Relaxed surfaces of Ni3InCdS2 (R-3m)

Miller indices refer to the conventional cell with roughly a = 5.3 Å, c = 13.6 Å. A slab's termination, or an adsorbate's site, needn't be the most stable one. Unless it was free, the lattice is the bulk crystal's, which may come from another functional.

A (0001) slab (4 Cd, 4 In, 12 Ni and 8 S atoms), relaxed in r2SCAN:
28
Lattice="5.302 0 0 0 9.1834 0 0 0 23.642" pbc="T T F"
Cd 0 0.047 7.464
S 2.651 7.551 7.944
S 0 3.161 7.985
Ni 0 1.607 9.527
Ni 2.651 6.12 9.544
Ni 1.368 8.386 9.507
Ni 3.934 8.386 9.507
Ni 1.306 3.821 9.56
Ni 3.996 3.821 9.56
In 0 6.11 9.644
In 2.651 1.543 9.665
S 0 0.003 10.973
S 2.651 4.586 11.022
Cd 0 3.069 11.834
Cd 2.651 7.645 11.808
S 0 6.128 12.62
S 2.651 1.527 12.669
In 2.651 4.604 13.998
In 0 9.171 13.977
Ni 1.283 2.328 14.135
Ni 4.019 2.328 14.135
Ni 0 4.594 14.098
Ni 1.345 6.893 14.082
Ni 3.957 6.893 14.082
Ni 2.651 9.107 14.115
S 0 3.163 15.698
S 2.651 7.553 15.657
Cd 2.651 1.483 16.178

A (0001) slab with H added as an adsorbate (4 Cd, 1 H, 4 In, 12 Ni and 8 S atoms), relaxed in r2SCAN with the first 17 atoms held:
29
Lattice="5.302 0 0 0 9.1834 0 0 0 23.642" pbc="T T F"
Cd 0 0.047 6.214
S 0 3.161 6.735
S 2.651 7.551 6.694
Ni 0 1.607 8.277
Ni 1.306 3.821 8.31
Ni 3.996 3.821 8.31
Ni 2.651 6.12 8.294
Ni 1.368 8.386 8.257
Ni 3.934 8.386 8.257
In 2.651 1.543 8.415
In 0 6.11 8.394
S 0 0.003 9.723
S 2.651 4.586 9.772
Cd 0 3.069 10.584
Cd 2.651 7.645 10.558
S 2.651 1.527 11.419
S 0 6.128 11.37
In 0 0.001 12.679
In 2.651 4.602 12.734
Ni 2.651 9.084 12.838
Ni 1.278 2.338 12.875
Ni 4.024 2.338 12.875
Ni 1.305 6.875 12.939
Ni 3.997 6.875 12.939
Ni 0 4.643 12.955
H 0 6.134 13.825
S 0 3.109 14.472
S 2.651 7.614 14.452
Cd 2.651 1.463 14.896

A (0001) slab with H added as an adsorbate (4 Cd, 1 H, 4 In, 12 Ni and 8 S atoms), relaxed in r2SCAN with the first 17 atoms held:
29
Lattice="5.302 0 0 0 9.1834 0 0 0 23.642" pbc="T T F"
Cd 0 0.047 6.214
S 0 3.161 6.735
S 2.651 7.551 6.694
Ni 0 1.607 8.277
Ni 1.306 3.821 8.31
Ni 3.996 3.821 8.31
Ni 2.651 6.12 8.294
Ni 1.368 8.386 8.257
Ni 3.934 8.386 8.257
In 2.651 1.543 8.415
In 0 6.11 8.394
S 0 0.003 9.723
S 2.651 4.586 9.772
Cd 0 3.069 10.584
Cd 2.651 7.645 10.558
S 2.651 1.527 11.419
S 0 6.128 11.37
Ni 0 4.573 12.835
In 2.651 4.598 12.81
Ni 1.354 6.906 12.825
Ni 3.948 6.906 12.825
In 0 9.179 12.801
Ni 1.31 2.306 12.909
Ni 3.992 2.306 12.909
Ni 2.651 9.158 12.904
S 0 3.119 14.423
S 2.651 7.6 14.395
Cd 2.651 1.514 15.153
H 2.651 1.499 16.838

A (0001) slab with S added as an adsorbate (4 Cd, 4 In, 12 Ni and 9 S atoms), relaxed in r2SCAN with the first 17 atoms held:
29
Lattice="5.302 0 0 0 9.1834 0 0 0 23.642" pbc="T T F"
Cd 0 0.047 6.214
S 0 3.161 6.735
S 2.651 7.551 6.694
Ni 0 1.607 8.277
Ni 1.306 3.821 8.31
Ni 3.996 3.821 8.31
Ni 2.651 6.12 8.294
Ni 1.368 8.386 8.257
Ni 3.934 8.386 8.257
In 2.651 1.543 8.415
In 0 6.11 8.394
S 0 0.003 9.723
S 2.651 4.586 9.772
Cd 0 3.069 10.584
Cd 2.651 7.645 10.558
S 2.651 1.527 11.419
S 0 6.128 11.37
In 2.65 4.578 12.637
In 5.301 9.177 12.565
Ni 2.65 9.133 12.829
Ni 1.277 2.279 12.871
Ni 4.024 2.28 12.872
Ni 5.301 4.551 13.034
Ni 1.33 6.919 13.007
Ni 3.97 6.918 13.006
S 0 2.958 14.488
S 5.3 6.118 14.532
S 2.65 7.748 14.467
Cd 2.65 1.489 14.93

A (0001) slab with S added as an adsorbate (4 Cd, 4 In, 12 Ni and 9 S atoms), relaxed in r2SCAN with the first 17 atoms held:
29
Lattice="5.302 0 0 0 9.1834 0 0 0 23.642" pbc="T T F"
Cd 0 0.047 6.214
S 0 3.161 6.735
S 2.651 7.551 6.694
Ni 0 1.607 8.277
Ni 1.306 3.821 8.31
Ni 3.996 3.821 8.31
Ni 2.651 6.12 8.294
Ni 1.368 8.386 8.257
Ni 3.934 8.386 8.257
In 2.651 1.543 8.415
In 0 6.11 8.394
S 0 0.003 9.723
S 2.651 4.586 9.772
Cd 0 3.069 10.584
Cd 2.651 7.645 10.558
S 2.651 1.527 11.419
S 0 6.128 11.37
Ni 0 4.561 12.799
In 2.651 4.596 12.815
Ni 1.337 6.903 12.818
Ni 3.965 6.903 12.818
Ni 1.316 2.296 12.94
Ni 3.987 2.296 12.94
Ni 2.651 9.147 12.895
In 0 9.112 13.618
S 0 3.19 14.4
S 2.651 7.53 14.384
Cd 2.651 1.049 15.372
S 0 0.37 16.07
